Relaxed structures: amorphous SiO2/HfO2 with an oxide layer of 75% W and 25% Cs

Each slab has the added oxide between SiO2 below and HfO2 above. Learned potentials melted, quenched and relaxed it. DFT then relaxed only its middle, for up to 12 steps.

A slab (Cs2Hf24O115Si24W6), relaxed in r2SCAN:
171
Lattice="10.5 0 0 0 10.5 0 0 0 31" pbc="T T F"
O 8.393 4.509 5.238
O 8.244 7.063 5.228
O 7.973 9.884 5.313
O 0.347 5.81 5.45
O 7.394 2.097 5.581
O 5.726 4.216 5.713
O 3.001 4.612 5.742
Si 9.213 5.822 5.765
O 9.852 1.128 5.917
Si 7.237 3.66 6.017
Si 8.248 0.815 6.089
Si 8.273 8.459 6.07
O 0.649 3.451 6.16
O 4.195 2.248 6.35
Si 1.443 4.853 6.253
Si 4.308 3.884 6.437
O 9.821 8.393 6.506
Si 0.405 1.994 6.797
O 1.873 1.411 7.048
O 1.326 9.439 7.317
Si 3.43 1.327 7.437
O 9.158 5.789 7.392
O 7.431 8.527 7.485
O 3.8 10.243 7.542
O 7.784 0.582 7.643
O 7.485 3.846 7.63
O 1.698 5.361 7.783
Si 0.031 8.687 7.909
O 4.382 4.26 8.041
O 3.086 7.684 8.104
O 10.147 2.132 8.192
Si 2.68 9.255 8.164
Si 8.338 4.94 8.488
Si 7.905 9.722 8.524
Si 1.965 6.646 8.723
O 0.535 7.417 8.78
O 3.798 1.893 8.909
O 9.495 9.501 8.853
O 7.423 5.968 9.326
Si 4.413 3.31 9.386
Si 9.871 2.729 9.649
O 9.221 4.198 9.563
O 2.315 9.513 9.711
O 7.035 9.655 9.887
O 5.876 3.149 10.102
O 2.47 6.374 10.237
O 8.914 1.615 10.309
O 3.392 3.798 10.533
O 5.14 6.132 10.509
O 0.558 3.15 10.66
Si 6.746 6.153 10.775
O 1.44 0.919 11.164
Si 2.299 10.09 11.211
Si 3.735 6.44 11.265
O 7.384 7.541 11.405
Si 7.238 9.194 11.453
O 3.84 10.451 11.604
Si 6.319 3.354 11.683
O 7.022 4.855 11.742
Si 8.652 1.312 11.885
Si 0.924 2.213 11.94
O 4.039 7.844 11.958
O 8.401 10.198 12.028
O 7.341 2.22 12.234
Si 3.443 3.789 12.177
Cs 10.376 6.094 12.384
O 1.733 9.132 12.371
O 4.938 3.266 12.54
O 3.366 5.403 12.48
O 6.029 9.455 12.485
Si 4.435 9.294 12.568
O 10.002 1.816 12.66
O 2.115 3.01 12.705
O 3.775 9.352 14.047
O 0.178 8.572 14.193
O 1.485 0.662 14.45
W 1.841 9.495 14.37
O 9.543 4.204 14.453
O 8.099 7.537 14.757
O 3.647 3.279 14.965
O 6.834 4.018 15.184
Cs 4.926 6.643 15.262
W 9.485 8.123 15.604
W 8.455 4.025 15.792
O 0.135 6.617 15.919
O 1.974 9.003 16.088
O 9.226 9.835 16.126
W 3.883 2.899 16.628
O 8.827 2.453 16.741
O 5.319 1.781 16.841
O 8.62 5.387 16.978
O 2.325 2.169 17.295
O 4.333 4.412 17.394
O 0.48 4.305 17.473
O 9.264 7.795 17.533
O 4.134 8.828 17.665
W 10.407 5.979 17.763
O 6.202 6.678 17.784
Hf 0.339 2.106 17.915
O 7.133 10.231 17.856
Hf 7.047 1.802 18.045
O 0.605 10.497 18.115
O 6.761 3.789 18.331
O 1.241 7.114 18.295
Hf 2.305 9.185 18.32
Hf 9.122 9.73 18.297
W 6.012 5.383 18.897
Hf 5.382 9.747 18.916
O 8.886 1.276 18.959
O 9.761 5.778 19.5
O 5.827 1.298 19.564
O 0.427 2.611 19.688
O 4.414 5.541 19.696
O 3.563 10.146 19.761
O 9.289 8.834 20.062
O 1.847 8.593 20.157
O 6.283 8.708 20.229
O 7.075 5.81 20.276
Hf 0.547 7.17 20.716
Hf 9.393 2.039 20.915
O 1.786 5.65 20.932
O 7.594 3.127 21.053
Hf 8.571 5.033 21.498
Hf 3.588 5.438 21.547
Hf 7.793 8.959 21.511
O 7.598 0.473 21.648
Hf 5.914 1.823 21.559
Hf 3.173 9.104 21.676
O 10.342 0.652 21.844
O 4.142 7.397 21.845
O 4.732 3.652 21.895
O 10.009 3.726 21.954
O 9.411 6.876 21.972
O 4.712 0.249 22.224
O 1.298 8.017 22.418
O 6.662 8.152 23.043
O 8.954 9.119 23.288
O 8.325 4.976 23.451
O 3.293 5.501 23.61
Hf 9.718 0.531 23.684
O 5.924 2.12 23.719
O 8.631 2.224 23.747
O 5.821 5.567 23.729
O 3.361 8.971 23.734
O 3.311 2.122 23.77
Hf 10.37 7.59 23.936
O 0.539 5.594 23.953
Hf 4.801 3.848 24.105
Hf 4.907 7.381 24.136
Hf 9.969 3.792 24.212
O 0.611 1.935 24.277
Hf 4.708 0.561 24.448
O 0.633 9.539 24.483
Hf 7.482 8.803 24.807
O 5.506 9.33 24.937
Hf 7.393 5.495 25.131
O 8.786 7.227 25.143
O 8.221 0.202 25.246
Hf 7.261 2.181 25.284
Hf 2.087 5.597 25.255
Hf 2.186 2.317 25.416
Hf 2.327 8.944 25.392
O 3.434 3.918 25.646
O 6.155 3.934 25.614
O 6.356 7.169 25.633
O 3.512 7.209 25.655
O 1.058 7.353 25.697
O 2.888 0.399 25.841
O 0.956 3.927 25.818
O 8.63 3.851 25.765
O 5.645 1.238 26.023

A slab (Cs2Hf24O115Si24W6), relaxed in r2SCAN:
171
Lattice="10.5 0 0 0 10.5 0 0 0 31" pbc="T T F"
O 4.413 2.258 5.382
O 3.94 5.146 5.433
O 2.058 3.404 5.571
O 4.41 7.723 5.687
O 2.868 0.084 5.843
O 1.858 6.798 5.842
O 5.436 10.142 5.774
Si 3.628 3.621 5.916
O 9.622 7.086 5.891
O 7.02 7.79 6.048
Si 4.308 0.776 6.131
O 0.536 1.276 6.08
Si 3.434 6.524 6.168
Si 5.616 8.594 6.338
O 0.703 9.109 6.261
O 10.113 3.799 6.412
Si 0.883 2.815 6.5
O 7.891 5.193 6.521
Si 0.564 7.515 6.518
Si 8.194 6.815 6.642
Si 1.424 10.497 6.58
O 8.135 2.381 7.233
Si 8.693 3.921 7.185
O 3.928 3.719 7.505
O 4.317 1.161 7.723
O 3.536 6.479 7.778
O 1.507 2.741 8.017
O 5.439 8.671 7.954
O 0.491 7.145 8.115
O 1.609 0.13 8.201
O 8.406 7.182 8.222
O 6.822 0.281 8.251
Si 7.302 1.797 8.517
Si 4.563 2.6 8.46
O 6.127 2.892 8.557
O 8.848 4.271 8.746
Si 1.221 1.483 9.004
Si 6.03 9.64 9.105
O 10.134 1.547 9.198
Si 9.74 7.282 9.161
Si 3.669 6.545 9.355
O 5.243 6.549 9.823
O 9.845 8.738 9.869
O 4.087 2.67 9.974
O 2.799 7.795 9.989
O 7.82 1.727 10.064
O 3.036 5.232 10.075
O 7.068 8.951 10.134
O 4.805 10.157 10.064
Si 8.816 4.687 10.295
O 9.689 6.091 10.306
O 1.858 1.591 10.49
Si 9.344 1.798 10.581
O 7.296 4.992 10.772
O 9.5 3.38 11.089
Si 6.039 5.959 11.138
Si 3.168 2.242 11.207
Si 9.957 9.354 11.376
O 9.833 0.51 11.481
Si 2.365 7.999 11.55
Si 3.28 5.128 11.686
Si 4.566 10.149 11.682
Si 7.092 8.71 11.759
O 0.912 8.722 11.864
O 4.877 5.195 11.992
O 6.597 7.198 11.996
O 3.926 1.102 12.083
O 2.787 3.598 12.061
O 2.48 6.488 12.242
O 8.649 8.864 12.214
O 3.49 9.011 12.165
O 6.01 9.796 12.357
O 8.067 4.037 14.023
Cs 0.436 4.224 14.109
O 6.921 8.19 14.623
O 3.152 5.275 14.735
O 6.539 2.131 15.391
O 5.921 4.879 15.487
Cs 2.613 8.462 15.546
W 7.59 3.583 15.624
O 8.607 10.255 15.68
O 4.196 2.753 15.881
W 4.221 4.519 15.899
W 7.079 9.297 15.922
O 10.394 7.194 16.002
O 5.51 10.216 16.062
O 1.555 2.448 16.167
O 9.045 2.602 16.162
O 8.284 5.348 16.506
O 0.601 0.027 17.12
Hf 5.478 1.555 17.15
W 9.699 6.19 17.23
O 3.428 0.814 17.289
Hf 9.185 0.895 17.34
O 0.371 4.888 17.447
O 7.282 8.368 17.447
W 1.751 1.447 17.549
O 6.831 3.363 17.576
O 3.755 4.948 17.576
O 7.225 0.669 17.867
O 10.408 2.109 18.434
O 9.617 7.185 18.79
O 2.247 2.723 18.976
O 9.058 9.957 18.987
O 5.111 2.626 19.078
O 5.16 0.259 19.201
O 2.001 8.091 19.247
O 1.985 0.124 19.326
O 5.304 8.226 19.274
Hf 7.024 9.485 19.313
O 8.877 4.719 19.377
O 5.495 5.325 19.402
Hf 0.319 3.935 19.483
Hf 6.974 3.997 19.461
O 1.945 5.213 19.503
Hf 3.704 4.194 19.57
Hf 3.634 9.247 19.745
Hf 0.312 9.315 19.689
O 7.434 7.869 20.561
W 5.346 1.442 20.742
Hf 8.982 6.484 20.776
Hf 5.538 6.8 20.82
Hf 1.878 1.47 20.91
O 6.754 2.593 20.908
Hf 1.897 6.71 20.853
O 0.51 2.796 21.027
O 0.114 7.857 21.041
O 6.672 0.035 21.102
O 3.809 2.558 21.113
O 0.174 5.359 21.222
O 3.681 7.858 21.166
O 3.789 0.09 21.287
O 3.758 5.363 21.25
O 7.202 5.398 21.252
O 0.448 10.498 21.267
O 1.952 1.258 22.925
O 5.453 1.256 22.923
O 8.954 1.256 22.923
O 1.952 6.509 22.933
O 5.452 6.507 22.928
O 8.957 6.506 22.931
O 1.954 3.983 23.125
O 5.453 3.982 23.124
O 8.956 3.981 23.123
O 1.955 9.231 23.122
O 5.455 9.23 23.12
O 8.958 9.229 23.123
Hf 0.205 5.097 23.417
Hf 3.704 5.097 23.416
Hf 7.205 5.095 23.414
Hf 0.206 10.346 23.41
Hf 3.705 10.346 23.408
Hf 7.207 10.344 23.407
Hf 1.954 2.509 24.511
Hf 5.454 2.507 24.509
Hf 8.955 2.507 24.509
Hf 1.955 7.762 24.515
Hf 5.455 7.76 24.512
Hf 8.957 7.759 24.514
O 0.202 1.213 24.882
O 3.706 1.215 24.879
O 7.204 1.215 24.877
O 0.204 3.654 24.939
O 3.703 3.655 24.939
O 7.204 3.655 24.937
O 0.203 6.464 24.891
O 3.71 6.466 24.888
O 7.202 6.467 24.883
O 0.207 8.906 24.939
O 3.704 8.908 24.936
O 7.206 8.907 24.935

A slab (Cs2Hf24O115Si24W6), relaxed in r2SCAN:
171
Lattice="10.5 0 0 0 10.5 0 0 0 31" pbc="T T F"
O 0.461 9.756 5.31
O 0.655 1.933 5.416
O 9.621 7.134 5.505
O 3.019 0.403 5.743
O 9.746 4.379 5.809
Si 1.363 0.512 5.92
Si 9.87 8.713 6.004
O 8.379 9.39 5.994
Si 10.28 2.947 6.401
O 5.738 10.232 6.423
Si 9.252 5.818 6.453
Si 4.124 10.233 6.801
O 8.962 2.128 6.939
O 7.651 5.815 6.859
O 4.944 6.432 6.937
O 3.642 8.702 6.861
Si 7.14 9.61 7.051
O 2.16 6.698 7.4
O 1.25 0.537 7.536
O 0.056 8.493 7.457
Si 3.674 7.267 7.572
O 0.745 3.134 7.716
Si 6.43 6.566 7.651
O 6.796 8.162 7.714
O 10.139 5.967 7.81
Si 0.728 7.141 8.052
O 7.773 0.113 8.164
O 4.055 0.388 8.294
Si 8.644 1.46 8.39
Si 0.999 1.764 8.573
O 10.063 1.395 9.199
O 7.89 2.626 9.229
O 6.143 5.999 9.173
O 3.961 7.389 9.167
O 2.297 1.916 9.522
Si 3.22 0.564 9.672
O 0.774 7.115 9.706
O 2.033 9.966 9.944
Si 4.977 6.593 10.177
O 9.78 9.945 10.607
Si 8.031 2.929 10.802
O 4.292 0.57 10.879
O 5.744 7.707 11.05
O 6.916 10.46 10.997
Si 0.859 9.914 11.078
O 6.5 3.2 11.229
O 4.201 5.617 11.246
Si 0.325 7.203 11.27
Si 8.502 0.044 11.454
O 8.93 4.091 11.52
O 9.21 7.462 11.481
O 8.699 1.635 11.557
O 1.093 8.525 11.836
Si 5.551 0.269 11.861
O 2.039 3.307 11.988
O 1.115 0.619 12.123
O 0.693 6.107 12.421
Si 5.753 7.934 12.645
Si 6.174 3.047 12.813
O 5.274 9.479 12.817
O 8.604 9.747 12.836
O 5.661 1.503 12.929
Si 4.186 5.446 12.922
Si 8.698 8.133 12.891
W 1.308 2.208 13.063
Si 8.981 3.898 13.167
O 5.174 4.194 13.248
O 7.217 7.603 13.225
O 4.792 6.9 13.399
O 10.199 2.924 13.626
O 7.562 3.269 13.635
O 2.994 5.209 13.949
O 9.238 5.274 13.936
Si 0.03 6.29 13.938
O 9.761 7.737 14.028
O 2.4 2.008 14.368
O 10.083 0.168 15.194
O 0.931 6.14 15.219
Cs 4.192 0.042 15.46
O 7.488 9.502 15.561
Hf 2.606 5.267 15.946
Cs 7.213 6.222 16.24
W 9.047 9.806 16.276
O 3.957 3.709 16.434
O 4.076 6.731 16.452
O 1.291 3.752 16.584
O 6.658 3.21 16.762
O 9.738 8.173 16.87
O 2.167 8.642 17.059
W 5.219 3.249 17.685
O 8.822 0.277 17.78
O 1.996 6.215 17.828
O 5.032 1.396 17.911
W 3.535 7.722 17.881
O 1.45 1.098 18.035
O 4.715 9.081 18.032
W 1.492 2.87 18.136
Hf 0.629 7.692 18.188
O 5.39 5.018 18.273
O 8.535 4.796 18.64
O 3.012 3.211 18.975
Hf 5.357 0.038 19.429
O 0.343 3.38 19.377
O 4.046 6.906 19.542
O 2.328 8.501 19.452
O 10.43 9.153 19.501
O 7.014 9.252 19.523
O 10.093 6.683 19.741
O 5.357 3.127 19.849
Hf 8.649 10.48 19.827
O 7.047 1.225 19.86
O 7.046 6.699 19.892
Hf 1.604 0.001 20.021
O 3.481 0.712 20.026
O 10.358 1.026 20.19
W 8.574 5.558 20.181
Hf 5.232 5.304 20.258
Hf 3.589 2.606 21.138
O 7.027 4.57 21.063
O 4.992 9.241 21.079
O 3.702 4.533 21.234
Hf 6.847 2.601 21.334
O 9.481 4.396 21.279
Hf 3.32 7.944 21.326
Hf 6.842 8.184 21.292
Hf 10.381 2.646 21.365
Hf 10.428 8.052 21.414
O 8.677 9.315 21.483
O 1.739 1.862 21.693
O 1.612 9.416 21.668
O 8.632 1.732 21.845
O 5.172 6.808 21.842
O 1.625 6.862 21.827
O 5.195 1.636 21.908
O 8.673 6.852 21.865
O 3.413 2.777 23.501
O 6.914 2.778 23.501
O 10.415 2.776 23.504
O 3.416 8.028 23.499
O 6.918 8.029 23.498
O 10.418 8.029 23.497
O 10.415 0.249 23.697
O 3.415 0.25 23.694
O 6.917 0.253 23.695
O 3.416 5.501 23.697
O 6.913 5.5 23.696
O 10.412 5.501 23.698
Hf 1.664 1.365 23.985
Hf 5.166 1.365 23.983
Hf 8.667 1.366 23.986
Hf 1.664 6.614 23.981
Hf 5.165 6.616 23.982
Hf 8.663 6.614 23.984
Hf 3.414 4.028 25.086
Hf 6.912 4.028 25.086
Hf 10.414 4.028 25.087
Hf 3.415 9.279 25.083
Hf 6.916 9.279 25.083
Hf 10.415 9.276 25.085
O 1.665 2.733 25.458
O 5.164 2.732 25.456
O 8.666 2.734 25.458
O 1.664 5.174 25.509
O 5.164 5.174 25.51
O 8.661 5.174 25.512
O 1.664 7.983 25.452
O 5.167 7.984 25.453
O 8.665 7.983 25.454
O 1.665 10.424 25.511
O 5.164 10.425 25.508
O 8.664 10.425 25.513

A slab (Cs2Hf24O115Si24W6), relaxed in r2SCAN:
171
Lattice="10.5 0 0 0 10.5 0 0 0 31" pbc="T T F"
O 3.448 8.718 5.328
O 0.634 7.739 5.483
O 6.03 9.548 5.458
O 8.596 8.468 5.817
O 4.009 0.845 5.925
Si 4.506 9.771 6.04
O 7.993 0.663 6.09
Si 2.166 7.961 6.054
O 9.42 3.087 6.208
Si 7.485 9.611 6.231
O 9.349 5.873 6.3
O 2.666 6.396 6.28
O 3.148 3.468 6.392
Si 9.773 7.464 6.372
O 10.472 0.589 6.474
Si 9.185 1.55 6.768
Si 3.411 1.947 6.987
Si 9.834 4.478 7.013
Si 2.521 4.906 6.988
O 0.948 4.583 7.162
O 1.863 9.152 7.168
Si 1.078 0.036 7.53
O 2.069 1.305 7.645
O 4.611 9.432 7.637
O 7.209 9.273 7.794
O 10.144 7.732 7.949
O 4.399 2.02 8.285
O 3.348 5.159 8.346
O 8.902 1.745 8.368
O 9.188 4.302 8.502
Si 5.838 8.989 8.592
O 0.243 10.16 8.87
O 5.655 7.423 8.98
Si 0.136 8.578 9.271
Si 8.993 2.982 9.42
O 1.336 7.551 9.696
Si 4.119 2.079 9.879
Si 3.202 5.023 9.965
O 6.17 9.629 10.036
O 6.314 5.132 10.249
O 2.868 1.135 10.316
O 10.338 2.755 10.301
O 3.762 3.576 10.35
Si 5.562 6.547 10.325
O 7.774 3.103 10.495
O 4.026 6.228 10.632
O 1.769 5.212 10.681
O 5.38 1.585 10.771
O 9.993 8.862 10.762
Si 0.983 6.596 10.991
O 9.954 6.117 11.183
Si 6.975 4.21 11.41
Si 6.259 9.009 11.543
O 6.126 7.419 11.555
Si 2.427 0.984 11.877
Si 10.492 2.716 11.898
O 1.698 10.064 11.971
Si 0.464 9.024 12.1
Si 5.23 0.916 12.259
O 7.934 5.088 12.316
O 1.23 7.589 12.278
O 5.069 9.795 12.275
O 1.395 2.121 12.353
O 7.623 9.334 12.353
O 9.315 1.695 12.461
O 5.893 3.702 12.56
Si 9.466 5.499 12.641
O 10.292 4.062 12.698
O 3.746 1.325 12.777
O 6.67 1.142 13.017
W 8.402 0.317 13.227
O 9.969 9.671 13.218
O 9.704 6.238 13.975
Si 5.691 3.979 14.167
O 4.773 5.312 14.433
O 8.449 0.487 14.925
O 4.882 2.729 14.877
O 4.566 8.018 14.913
O 7.016 4.183 15.067
O 3.434 0.306 15.421
Cs 10.236 3.302 15.567
Cs 8.831 8.021 15.737
W 4.529 6.595 15.811
O 2.658 5.814 15.949
W 3.925 1.749 16.176
O 6.2 6.375 16.486
O 2.456 2.563 16.556
O 6.65 9.941 16.661
O 6.976 2.346 16.972
Hf 6.73 4.405 17.047
O 3.84 7.299 17.547
O 1.051 7.666 17.467
W 1.9 6.19 17.572
W 7.12 0.713 17.698
O 4.845 4.356 17.711
O 4.736 1.178 17.767
O 0.636 4.965 17.925
O 8.915 0.589 18.029
O 8.36 4.545 18.171
O 9.011 8.079 18.604
O 2.696 5.947 19.303
O 6.545 0.49 19.432
Hf 4.343 7.873 19.449
O 0.517 2.686 19.544
O 6.132 8.607 19.466
O 3.175 2.66 19.59
Hf 9.691 4.345 19.625
Hf 4.321 4.373 19.686
O 0.577 9.581 19.728
O 3.559 9.791 19.691
Hf 9.945 0.959 19.813
O 5.728 2.905 19.791
O 5.4 6.109 19.794
Hf 4.465 1.126 19.872
O 10.418 6.389 20.038
W 9.702 8.204 20.153
O 8.637 2.387 20.305
O 8.784 9.969 20.689
O 8.088 4.761 20.909
O 2.95 7.795 21.083
Hf 6.829 9.57 21.072
Hf 1.835 2.734 21.186
Hf 1.681 6.15 21.235
O 8.22 7.697 21.198
Hf 2.05 9.68 21.227
Hf 7.002 2.936 21.272
O 2.945 4.52 21.337
Hf 6.743 6.247 21.273
O 3.032 0.998 21.451
O 0.492 0.982 21.624
O 0.413 4.387 21.605
O 5.843 0.934 21.662
O 5.677 4.489 21.762
O 5.654 7.981 21.793
O 0.531 8.051 21.751
O 1.633 2.721 23.356
O 6.883 2.711 23.357
O 1.635 6.209 23.351
O 6.884 6.213 23.354
O 1.635 9.712 23.355
O 6.885 9.707 23.357
O 9.606 2.715 23.547
O 4.359 6.21 23.547
O 9.609 6.213 23.544
O 4.359 9.709 23.547
O 9.611 9.715 23.55
O 4.357 2.71 23.55
Hf 0.223 0.966 23.84
Hf 5.474 0.96 23.841
Hf 0.226 4.464 23.837
Hf 5.474 4.462 23.84
Hf 0.226 7.961 23.835
Hf 5.477 7.96 23.84
Hf 2.889 2.712 24.939
Hf 8.139 2.712 24.94
Hf 2.89 6.209 24.936
Hf 8.143 6.21 24.938
Hf 2.89 9.709 24.938
Hf 8.141 9.71 24.939
O 1.597 0.967 25.309
O 6.846 0.961 25.31
O 1.598 4.467 25.313
O 6.849 4.464 25.31
O 1.599 7.961 25.307
O 6.849 7.962 25.314
O 4.037 0.958 25.363
O 9.287 0.963 25.365
O 4.039 4.46 25.364
O 9.29 4.462 25.363
O 4.039 7.959 25.364
O 9.291 7.96 25.36

A slab (Cs2Hf24O115Si24W6), relaxed in r2SCAN:
171
Lattice="10.5 0 0 0 10.5 0 0 0 31" pbc="T T F"
O 6.463 9.793 5.435
O 0.962 0.732 5.488
O 8.982 10.395 5.495
O 3.79 0.089 5.716
O 9.45 2.54 5.736
O 8.366 7.775 5.673
O 7.145 3.904 5.815
O 9.337 5.275 6.045
Si 7.912 9.303 6.013
Si 9.97 1.032 6.096
O 4.889 5.607 6.119
O 4.597 8.189 6.163
Si 5.062 9.721 6.273
Si 2.286 0.317 6.352
O 4.737 3.018 6.359
Si 8.681 3.822 6.383
Si 5.747 4.28 6.55
Si 9.066 6.73 6.727
Si 4.341 6.861 7.024
O 0.046 7.358 7.057
O 1.889 9.407 7.064
O 2.49 1.681 7.226
O 2.732 6.909 7.369
Si 3.699 2.698 7.548
Si 1.471 7.931 7.621
O 7.829 9.237 7.647
O 9.979 0.842 7.712
O 5.452 10.163 7.812
O 8.748 3.639 8.003
O 8.011 6.479 7.987
O 3.157 4.156 8.089
O 6.177 4.528 8.101
O 5.326 6.929 8.333
O 0.675 4.201 8.727
Si 6.609 5.971 8.708
Si 6.807 9.943 8.702
O 4.516 2.015 8.767
O 7.737 0.702 9.188
Si 9.372 0.773 9.215
O 1.276 8.131 9.193
Si 9.739 3.689 9.276
Si 2.146 4.2 9.348
O 9.756 2.193 9.927
O 9.983 9.976 10.005
O 6.341 9.229 10.076
O 2.434 2.82 10.166
Si 4.007 2.385 10.256
O 6.807 6.035 10.295
O 9.356 4.794 10.389
O 2.378 5.433 10.359
Si 0.409 8.691 10.42
O 4.862 3.676 10.765
O 10.011 7.422 10.934
O 4.126 1.21 11.331
Si 9.771 5.911 11.497
O 1.481 9.127 11.538
O 4.165 8.922 11.631
Si 5.768 9.143 11.599
Si 6.892 6.305 11.888
Si 2.235 5.519 11.987
O 6.512 7.843 12.244
Si 4.848 4.064 12.348
O 0.614 5.372 12.279
O 8.417 6.014 12.412
Si 2.76 8.566 12.375
O 6.082 0.023 12.453
O 2.701 6.961 12.462
O 5.863 5.289 12.628
O 3.28 4.458 12.684
Si 4.911 1.152 12.765
O 5.408 2.7 13.074
O 1.081 0.914 13.589
O 2.635 9.128 13.865
O 3.991 0.75 13.983
Cs 8.657 1.448 14.466
W 2.222 0.322 14.714
O 6.397 10.079 15.599
O 2.469 1.887 15.752
O 1.149 9.954 15.933
O 4.268 6.38 15.995
O 0.025 3.072 16.596
O 7.848 3.932 16.566
O 3.597 10.091 16.571
Cs 8.01 7.132 16.656
W 5.353 10.187 16.972
Hf 1.946 2.675 17.442
O 2.42 4.74 17.39
W 3.513 6.16 17.508
W 9.156 3.61 17.645
O 2.51 7.687 17.587
O 5.739 1.202 17.836
Hf 1.79 9.601 17.853
O 0.952 1.031 18.047
O 10.018 5.231 17.992
O 5.682 8.724 17.993
O 5.027 5.272 18.285
O 10.458 8.633 18.3
O 8.916 1.925 18.431
O 3.327 1.967 18.689
O 3.382 9.698 19.458
O 0.823 3.283 19.646
O 8.698 4.038 19.614
O 6.184 3.579 19.724
O 3.741 6.722 19.654
Hf 10.306 1.268 19.772
Hf 4.994 1.858 19.756
O 9.023 7.041 19.79
O 6.219 6.803 19.915
O 0.987 6.914 19.887
O 0.988 10.032 19.878
Hf 10.372 5.169 20.019
Hf 5.128 8.603 20.042
O 9.002 10.101 19.965
W 10.342 8.457 20.147
O 5.873 10.471 20.076
O 3.846 3.776 20.244
W 5.186 5.158 20.191
Hf 7.53 0.029 21.314
Hf 2.251 3.136 21.259
Hf 7.744 3.389 21.264
Hf 2.495 6.834 21.325
Hf 7.738 6.899 21.337
Hf 2.524 10.267 21.257
O 1.241 1.412 21.395
O 3.793 1.496 21.546
O 6.538 1.812 21.47
O 1.503 5.026 21.456
O 6.677 8.648 21.507
O 9.089 1.738 21.562
O 6.604 5.11 21.57
O 1.275 8.536 21.606
O 3.889 8.592 21.738
O 9.209 5.194 21.763
O 4.173 5.587 21.773
O 9.248 8.466 21.773
O 2.789 3.379 23.409
O 8.041 3.391 23.388
O 2.791 6.877 23.401
O 8.044 6.889 23.385
O 2.788 10.389 23.402
O 8.041 10.395 23.387
O 0.067 3.389 23.6
O 5.314 3.389 23.591
O 0.07 6.892 23.592
O 5.315 6.887 23.581
O 0.066 10.391 23.597
O 5.312 10.391 23.585
Hf 4.194 1.639 23.887
Hf 9.451 1.641 23.879
Hf 4.197 5.137 23.886
Hf 9.452 5.141 23.875
Hf 4.198 8.637 23.879
Hf 9.453 8.641 23.877
Hf 1.532 3.386 24.992
Hf 6.786 3.392 24.973
Hf 1.534 6.886 24.986
Hf 6.785 6.89 24.968
Hf 1.534 10.387 24.988
Hf 6.782 10.392 24.97
O 8.073 1.645 25.345
O 8.073 5.145 25.34
O 2.825 8.632 25.349
O 8.073 8.642 25.337
O 0.382 1.638 25.416
O 2.825 1.631 25.366
O 5.633 1.641 25.407
O 0.381 5.141 25.413
O 2.824 5.136 25.361
O 5.634 5.144 25.407
O 0.383 8.639 25.414
O 5.634 8.641 25.4
